Relaxed structures: P-3m1 MgCl2(0001) on P63/mmc Sc2O2S(0001)

1 cell of MgCl2(0001) on 1 of Sc2O2S(0001), with [2-1-10] along [11-20]; the film is strained by −2.4% and −2.4% in the plane and +3.0% along its normal. The learned potential PET-MAD placed the film on the substrate, for up to three pairs of terminations. DFT then relaxed up to 6 Å on each side of the interface, with the rest of the substrate held and the rest of the film rigid, and the same atoms of each slab alone.

The interface (8 Cl, 4 Mg, 6 O, 3 S and 6 Sc atoms), relaxed in r2SCAN+rVV10:
27
Lattice="3.5274 0 0 -1.7637 3.0548 0 0 0 53.76" pbc="T T F"
O -0.003 2.038 6.649
Sc 1.759 1.018 7.225
S 1.76 3.054 9.009
Sc 1.76 1.016 10.797
O -0.004 2.036 11.312
O 1.764 1.018 12.943
Sc 0 2.036 13.466
S 0 0 15.259
Sc 0 2.036 17.052
O 1.764 1.018 17.575
O 0 2.037 19.2
Sc 1.764 1.019 19.715
S 0 0.001 21.507
Sc 1.763 1.02 23.287
O 0 2.039 23.853
Cl 1.758 1.023 26.533
Mg -0.006 2.042 27.923
Cl 3.522 0.005 29.327
Cl -0.01 2.055 32.44
Mg -0.01 0.018 33.841
Cl 1.754 1.036 35.242
Cl -0.01 2.055 38.461
Mg -0.01 0.018 39.861
Cl 1.754 1.036 41.262
Cl -0.006 2.056 44.369
Mg -0.009 0.018 45.768
Cl 1.755 1.034 47.176

The strained slab of P-3m1 MgCl2(0001) alone (8 Cl and 4 Mg atoms), relaxed in r2SCAN+rVV10:
12
Lattice="3.5274 0 0 -1.7637 3.0548 0 0 0 34.56" pbc="T T F"
Cl 1.752 1.039 6.935
Mg -0.01 2.058 8.343
Cl -0.007 0.02 9.745
Cl -0.016 2.063 12.889
Mg -0.015 0.027 14.29
Cl 1.748 1.045 15.691
Cl -0.016 2.063 18.909
Mg -0.015 0.027 20.31
Cl 1.748 1.045 21.711
Cl -0.012 2.064 24.818
Mg -0.015 0.027 26.217
Cl 1.75 1.043 27.625
